Relaxed structures: Os on CdTe(110)

The contact is strained to fit the semiconductor's face, in one or more orientations, and the learned potential PET-MAD chose the terminations. DFT then relaxed each cell, with the semiconductor's middle held.

A periodic cell with two interfaces (Cd35Os97Te39), relaxed in r2SCAN:
171
Lattice="0 6.5606 0 -13.9172 0 0 -0.053 -3.154 42.9567" pbc="T T T"
Cd -9.278 0 0
Cd -4.639 0 0
Cd 0 0 0
Te -11.598 1.64 0
Te -6.959 1.64 0
Te -2.32 1.64 0
Cd -11.598 3.28 2.32
Cd -6.959 3.28 2.32
Cd -2.32 3.28 2.32
Te -13.917 4.92 2.32
Te -9.278 4.92 2.32
Te -4.639 4.92 2.32
Cd -13.917 0 4.639
Cd -9.278 0 4.639
Cd -4.639 0 4.639
Te -11.598 1.64 4.639
Te -6.959 1.64 4.639
Te -2.32 1.64 4.639
Cd -6.889 3.304 6.938
Cd -11.637 3.351 6.9
Te -9.261 4.892 6.939
Te -0.059 4.918 6.945
Te -4.606 4.959 6.981
Cd -2.36 3.168 7.062
Te -11.63 1.579 9.13
Cd -9.28 0.025 9.201
Cd -0.195 0.124 9.18
Te -6.944 1.593 9.216
Cd -4.48 0.073 9.335
Te -2.332 1.829 9.522
Cd -11.444 3.482 11.109
Cd -7.07 3.655 11.085
Te -4.474 4.649 11.393
Te -0.085 4.758 11.352
Te -9.329 5.196 11.7
Cd -2 5.035 13.54
Cd -12.694 5.062 13.777
Te -11.285 1.88 13.912
Te -4.271 1.406 13.961
Cd -5.347 5.056 14.011
Te -7.438 2.562 14.078
Te -1.033 1.884 14.167
Cd -9.281 -1.077 14.882
Os -1.232 -0.17 15.928
Os -5.344 2.811 15.886
Os -11.214 3.66 15.924
Os -7.41 0.772 15.996
Os -13.043 1.729 15.961
Os -3.251 4.612 15.977
Os -4.877 0.148 16.236
Os -2.865 1.99 16.195
Os -0.807 3.795 16.203
Os -12.71 -0.875 16.341
Os -10.608 0.916 16.304
Os -8.802 2.986 16.32
Os -6.949 4.835 16.394
Os -2.936 -0.203 17.922
Os -0.93 1.638 17.928
Os -6.891 2.625 18.035
Os -12.876 3.51 17.974
Os -4.906 4.52 17.973
Os -10.837 -1.148 18.055
Os -8.86 0.797 18.116
Os -0.516 -0.995 18.343
Os -6.494 -0.031 18.347
Os -12.41 0.874 18.344
Os -4.498 1.838 18.311
Os -2.499 3.675 18.301
Os -10.472 2.786 18.354
Os -8.466 4.647 18.413
Os -12.539 -1.197 20.111
Os -4.603 -0.252 20.122
Os -10.568 0.674 20.147
Os -2.624 1.623 20.112
Os -8.588 2.532 20.144
Os -0.632 3.495 20.107
Os -6.583 4.42 20.163
Os -2.202 -1.026 20.44
Os -0.218 0.839 20.431
Os -4.181 3.676 20.431
Os -8.161 -0.1 20.508
Os -6.173 1.785 20.478
Os -12.147 2.725 20.466
Os -10.149 4.581 20.503
Os -0.326 -1.278 22.219
Os -6.26 -0.325 22.241
Os -12.259 0.601 22.227
Os -4.283 1.551 22.233
Os -10.254 2.477 22.233
Os -2.312 3.406 22.214
Os -8.26 4.36 22.257
Os -3.869 -1.113 22.581
Os -9.848 -0.169 22.582
Os -1.898 0.761 22.566
Os -7.845 1.709 22.587
Os -13.835 2.628 22.561
Os -5.856 3.577 22.599
Os -11.849 4.503 22.563
Os -7.951 -0.417 24.333
Os -13.933 0.517 24.333
Os -11.949 2.392 24.329
Os -9.955 4.277 24.338
Os -2.002 -1.359 24.364
Os -5.971 1.452 24.372
Os -3.977 3.325 24.378
Os -5.55 -1.191 24.673
Os -11.532 -0.244 24.664
Os -3.568 0.679 24.684
Os -9.534 1.622 24.666
Os -1.576 2.553 24.688
Os -7.547 3.497 24.686
Os -13.521 4.441 24.651
Os -9.648 -0.45 26.405
Os -11.639 4.2 26.42
Os -3.687 -1.394 26.489
Os -1.695 0.474 26.477
Os -7.663 1.431 26.47
Os -13.604 2.34 26.495
Os -5.673 3.311 26.486
Os -13.235 -0.344 26.746
Os -7.246 -1.233 26.787
Os -11.211 1.586 26.763
Os -9.245 3.448 26.811
Os -1.26 4.392 26.843
Os -5.242 0.66 26.878
Os -3.245 2.5 26.867
Os -11.309 -0.624 28.42
Os -5.37 -1.511 28.548
Os -3.34 0.348 28.622
Os -9.426 1.291 28.552
Os -1.312 2.179 28.612
Os -7.412 3.199 28.565
Os -13.259 4.026 28.575
Os -8.94 -1.267 28.771
Os -0.896 -0.431 28.791
Os -6.994 0.55 28.812
Os -4.999 2.399 28.839
Os -12.788 1.37 28.872
Os -10.801 3.46 28.925
Os -2.876 4.308 28.902
Te -3.082 2.267 30.631
Te -4.126 -0.963 30.814
Cd -7.258 -1.354 30.901
Cd -12.578 -0.741 30.863
Te -6.663 2.081 30.923
Te -13.75 2.772 30.856
Te -10.304 1.929 31.086
Cd -9.326 3.387 33.337
Te -11.614 -1.334 33.524
Te -7.011 -1.51 33.715
Te -2.187 -1.379 33.661
Cd -13.829 3.721 34.23
Cd -4.531 3.815 34.207
Te -9.356 1.904 35.878
Cd -11.525 0.114 35.985
Cd -2.343 0.115 36.016
Cd -7.134 0.202 36.031
Te -4.693 1.713 36.023
Te -13.904 1.688 36.079
Te -11.651 -1.514 38.318
Te -7.012 -1.514 38.318
Te -2.373 -1.514 38.318
Cd -9.331 3.407 38.318
Cd -4.692 3.407 38.318
Cd -0.053 3.407 38.318
Cd -11.651 0.126 40.637
Cd -7.012 0.126 40.637
Cd -2.373 0.126 40.637
Te -9.331 1.766 40.637
Te -4.692 1.766 40.637
Te -0.053 1.766 40.637
